Relaxed structures: Fm-3m TiN(100) on I-43m Li3NbO4(100)

8 cells of TiN(100) on 1 of Li3NbO4(100), with [010] along [001]; the film is strained by −1.2% and −1.2% in the plane and +0.7% along its normal. The learned potential PET-MAD placed the film on the substrate, for up to three pairs of terminations. DFT then relaxed up to 6 Å on each side of the interface, with the rest of the substrate held and the rest of the film rigid, and the same atoms of each slab alone.

The interface (60 Li, 48 N, 20 Nb, 80 O and 48 Ti atoms), relaxed in r2SCAN+rVV10:
256
Lattice="8.3594 0 0 0 8.3594 0 0 0 44.8" pbc="T T F"
O 5.087 5.08 6.546
Li 3.192 0.909 6.644
O 5.178 1.194 6.611
Li 0.918 3.193 6.648
O 7.164 3.179 6.613
O 3.274 3.271 6.558
O 1.199 5.178 6.614
Li 7.44 5.166 6.643
O 3.184 7.162 6.609
Li 5.168 7.451 6.643
Li 7.304 1.058 6.667
Li 1.058 7.301 6.672
O 1.038 1.033 6.797
O 7.321 7.318 6.795
Nb 5.292 3.066 6.886
Nb 3.071 5.291 6.887
Nb 1.186 1.184 8.639
Nb 7.175 7.173 8.638
O 5.226 3.132 8.735
O 3.135 5.228 8.736
O 3.052 1.031 8.799
Li 5.063 0.999 8.818
O 1.033 3.051 8.797
Li 7.359 3.295 8.817
Li 1 5.065 8.815
O 7.325 5.308 8.798
O 5.309 7.326 8.798
Li 3.296 7.358 8.82
O 7.407 0.953 8.866
O 0.954 7.404 8.865
Li 3.157 3.155 8.985
Li 5.204 5.2 8.99
O 0.947 0.946 10.785
Li 3.287 1 10.837
Li 5.197 3.16 10.751
Li 1.003 3.285 10.835
Li 7.357 5.072 10.838
Li 3.16 5.199 10.751
Li 5.074 7.355 10.836
O 7.413 7.413 10.787
O 5.316 1.031 10.863
O 7.328 3.043 10.862
O 1.031 5.316 10.863
O 3.044 7.327 10.863
Nb 7.181 1.179 11.006
O 3.149 3.149 10.964
O 5.21 5.21 10.964
Nb 1.179 7.181 11.006
Nb 3.001 3.001 12.828
Nb 5.358 5.358 12.828
O 7.329 1.031 12.87
O 1.031 7.329 12.87
Li 5.191 0.886 12.996
O 3.149 1.137 12.976
O 1.137 3.149 12.976
Li 7.473 3.169 12.996
Li 0.886 5.191 12.996
O 7.222 5.21 12.976
O 5.21 7.222 12.976
Li 3.169 7.473 12.996
Li 1.011 1.011 13.121
O 5.133 3.227 13.054
O 3.227 5.133 13.054
Li 7.349 7.349 13.121
Li 7.349 1.011 14.893
Li 1.011 7.349 14.893
Li 3.169 0.886 15.018
O 5.21 1.137 15.037
O 7.222 3.149 15.037
Li 0.886 3.169 15.018
O 3.227 3.227 14.96
O 5.133 5.133 14.96
O 1.137 5.21 15.037
Li 7.473 5.191 15.018
O 3.149 7.222 15.037
Li 5.191 7.473 15.018
O 1.031 1.031 15.144
O 7.329 7.329 15.144
Nb 5.358 3.001 15.185
Nb 3.001 5.358 15.185
Nb 1.179 1.179 17.008
O 5.21 3.149 17.049
O 3.149 5.21 17.049
Nb 7.181 7.181 17.008
O 3.042 1.031 17.156
Li 5.066 1.011 17.176
O 7.406 0.953 17.233
O 1.031 3.042 17.156
Li 7.349 3.293 17.176
Li 1.011 5.066 17.176
O 7.329 5.317 17.156
Li 3.293 7.349 17.176
O 5.317 7.329 17.156
O 0.953 7.406 17.233
Li 3.169 3.169 17.3
Li 5.191 5.191 17.3
O 0.953 0.953 19.14
Li 5.191 3.169 19.073
Li 3.169 5.191 19.073
O 7.406 7.406 19.14
Li 3.293 1.011 19.197
O 5.317 1.031 19.217
O 7.329 3.042 19.217
Li 1.011 3.293 19.197
Li 7.349 5.066 19.197
O 1.031 5.317 19.217
O 3.042 7.329 19.217
Li 5.066 7.349 19.197
O 3.149 3.149 19.324
O 5.21 5.21 19.324
Nb 7.181 1.179 19.365
Nb 1.179 7.181 19.365
O 7.328 1.032 21.228
Nb 2.995 2.995 21.185
Nb 5.365 5.365 21.185
O 1.031 7.328 21.227
O 3.154 1.139 21.33
O 1.139 3.154 21.329
O 7.221 5.206 21.329
O 5.206 7.221 21.329
Li 5.196 0.875 21.353
O 5.133 3.227 21.423
Li 7.484 3.164 21.353
O 3.227 5.133 21.422
Li 0.875 5.196 21.353
Li 3.163 7.485 21.353
Li 1.006 1.006 21.507
Li 7.354 7.354 21.507
Li 7.38 0.981 23.279
O 3.228 3.229 23.331
O 5.131 5.131 23.331
Li 0.98 7.381 23.279
Li 3.125 0.895 23.387
O 5.206 1.139 23.382
Li 0.894 3.126 23.387
O 7.221 3.154 23.382
O 1.138 5.207 23.382
Li 7.465 5.235 23.387
O 3.153 7.222 23.382
Li 5.234 7.466 23.387
O 1.055 1.056 23.499
Nb 5.366 2.994 23.511
Nb 2.993 5.367 23.511
O 7.304 7.305 23.499
Nb 1.129 1.13 25.424
O 5.226 3.134 25.418
O 3.133 5.227 25.418
Nb 7.231 7.231 25.424
O 3.079 1.032 25.496
Li 5.108 0.997 25.452
O 7.39 0.97 25.501
O 1.03 3.08 25.496
Li 3.142 3.143 25.457
Li 7.363 3.252 25.452
Li 0.996 5.109 25.452
Li 5.217 5.218 25.457
O 7.328 5.281 25.496
O 5.28 7.33 25.496
O 0.969 7.391 25.501
Li 3.252 7.364 25.452
N 1.042 1.043 27.55
N 5.225 1.048 27.577
Ti 3.173 1.055 27.634
Ti 7.265 1.095 27.62
N 3.137 3.138 27.574
Ti 5.216 3.144 27.605
N 7.313 3.135 27.577
Ti 1.054 3.174 27.634
N 1.046 5.226 27.577
Ti 3.143 5.217 27.605
N 5.222 5.223 27.574
Ti 7.305 5.187 27.634
Ti 1.094 7.267 27.62
N 3.134 7.314 27.577
Ti 5.186 7.307 27.634
N 7.317 7.318 27.55
Ti 1.045 1.047 29.662
Ti 5.223 1.046 29.726
N 7.313 1.047 29.705
N 3.137 1.051 29.707
N 1.05 3.139 29.707
Ti 3.134 3.135 29.72
N 5.219 3.141 29.683
Ti 7.314 3.138 29.727
Ti 1.045 5.224 29.727
N 3.14 5.221 29.682
Ti 5.225 5.227 29.72
N 7.309 5.223 29.707
N 1.046 7.315 29.705
Ti 3.137 7.315 29.727
N 5.222 7.311 29.707
Ti 7.314 7.315 29.662
N 1.045 1.046 31.835
Ti 3.141 1.041 31.809
Ti 7.309 1.051 31.816
Ti 1.04 3.142 31.809
N 3.134 3.135 31.848
Ti 5.229 3.131 31.807
Ti 3.13 5.23 31.807
N 5.225 5.226 31.848
Ti 7.319 5.22 31.809
Ti 1.05 7.31 31.816
Ti 5.218 7.321 31.809
N 7.314 7.315 31.835
N 5.226 1.046 31.852
N 7.314 3.135 31.852
N 1.044 5.227 31.852
N 3.133 7.316 31.852
N 3.135 1.045 33.939
N 7.315 1.045 33.939
N 1.045 3.135 33.939
N 5.225 3.135 33.939
N 3.135 5.225 33.939
N 7.315 5.225 33.939
N 1.045 7.315 33.939
N 5.225 7.315 33.939
Ti 1.044 1.046 33.972
Ti 5.224 1.046 33.972
Ti 3.134 3.136 33.972
Ti 7.314 3.136 33.972
Ti 1.044 5.226 33.972
Ti 5.224 5.226 33.972
Ti 3.134 7.316 33.972
Ti 7.314 7.316 33.972
N 1.044 1.043 36.079
Ti 3.132 1.043 36.057
N 5.223 1.043 36.079
Ti 7.311 1.043 36.057
Ti 1.042 3.133 36.057
N 3.133 3.133 36.079
Ti 5.222 3.133 36.057
N 7.313 3.133 36.079
N 1.044 5.223 36.079
Ti 3.132 5.223 36.057
N 5.223 5.223 36.079
Ti 7.311 5.223 36.057
Ti 1.042 7.313 36.057
N 3.133 7.313 36.079
Ti 5.222 7.313 36.057
N 7.313 7.313 36.079
Ti 1.044 1.043 38.072
Ti 5.224 1.043 38.072
Ti 3.134 3.133 38.072
Ti 7.314 3.133 38.072
Ti 1.044 5.223 38.072
Ti 5.224 5.223 38.072
Ti 3.134 7.312 38.072
Ti 7.314 7.312 38.072
N 3.134 1.045 38.269
N 7.314 1.045 38.269
N 1.044 3.135 38.269
N 5.224 3.135 38.269
N 3.134 5.225 38.269
N 7.314 5.225 38.269
N 1.044 7.315 38.269
N 5.224 7.315 38.269

The strained slab of Fm-3m TiN(100) alone (48 N and 48 Ti atoms), relaxed in r2SCAN+rVV10:
96
Lattice="8.3594 0 0 0 8.3594 0 0 0 24" pbc="T T F"
N 1.047 1.049 6.64
N 5.226 1.049 6.64
N 3.136 3.139 6.64
N 7.316 3.139 6.64
N 1.047 5.229 6.64
N 5.226 5.229 6.64
N 3.137 7.319 6.64
N 7.316 7.319 6.64
Ti 3.136 1.049 6.812
Ti 7.316 1.049 6.813
Ti 1.047 3.139 6.813
Ti 5.226 3.139 6.812
Ti 3.136 5.229 6.813
Ti 7.316 5.229 6.812
Ti 1.046 7.319 6.812
Ti 5.226 7.319 6.813
N 3.136 1.05 8.792
N 7.316 1.049 8.792
N 1.047 3.139 8.792
N 5.226 3.139 8.792
N 3.137 5.229 8.792
N 7.316 5.229 8.792
N 1.047 7.319 8.792
N 5.226 7.319 8.792
Ti 1.047 1.049 8.861
Ti 5.226 1.05 8.861
Ti 3.137 3.139 8.861
Ti 7.316 3.14 8.861
Ti 1.046 5.229 8.861
Ti 5.226 5.229 8.861
Ti 3.136 7.319 8.861
Ti 7.316 7.319 8.861
Ti 3.137 1.049 10.912
Ti 7.316 1.05 10.912
Ti 1.047 3.139 10.912
Ti 5.226 3.139 10.912
Ti 3.136 5.229 10.912
Ti 7.316 5.229 10.912
Ti 1.047 7.319 10.912
Ti 5.226 7.319 10.912
N 1.047 1.05 10.974
N 5.226 1.05 10.974
N 3.136 3.14 10.974
N 7.316 3.139 10.974
N 1.047 5.229 10.974
N 5.226 5.229 10.974
N 3.137 7.319 10.974
N 7.316 7.319 10.974
N 3.137 1.049 13.048
N 7.317 1.049 13.048
N 1.047 3.139 13.048
N 5.227 3.139 13.048
N 3.137 5.229 13.048
N 7.317 5.229 13.048
N 1.047 7.319 13.048
N 5.227 7.319 13.048
Ti 1.046 1.05 13.081
Ti 5.226 1.05 13.081
Ti 3.136 3.14 13.081
Ti 7.316 3.14 13.081
Ti 1.046 5.23 13.081
Ti 5.226 5.23 13.081
Ti 3.136 7.32 13.081
Ti 7.316 7.32 13.081
N 1.046 1.047 15.188
Ti 3.134 1.047 15.166
N 5.226 1.047 15.188
Ti 7.314 1.047 15.166
Ti 1.044 3.137 15.166
N 3.136 3.137 15.188
Ti 5.224 3.137 15.166
N 7.315 3.137 15.188
N 1.046 5.227 15.188
Ti 3.134 5.227 15.166
N 5.226 5.227 15.188
Ti 7.314 5.227 15.166
Ti 1.044 7.317 15.166
N 3.136 7.317 15.188
Ti 5.224 7.317 15.166
N 7.315 7.317 15.188
Ti 1.046 1.047 17.181
Ti 5.226 1.047 17.181
Ti 3.136 3.137 17.181
Ti 7.316 3.137 17.181
Ti 1.046 5.226 17.181
Ti 5.226 5.226 17.181
Ti 3.136 7.316 17.181
Ti 7.316 7.316 17.181
N 3.137 1.049 17.379
N 7.316 1.049 17.379
N 1.047 3.139 17.379
N 5.226 3.139 17.379
N 3.137 5.229 17.379
N 7.316 5.229 17.379
N 1.047 7.319 17.379
N 5.226 7.319 17.379
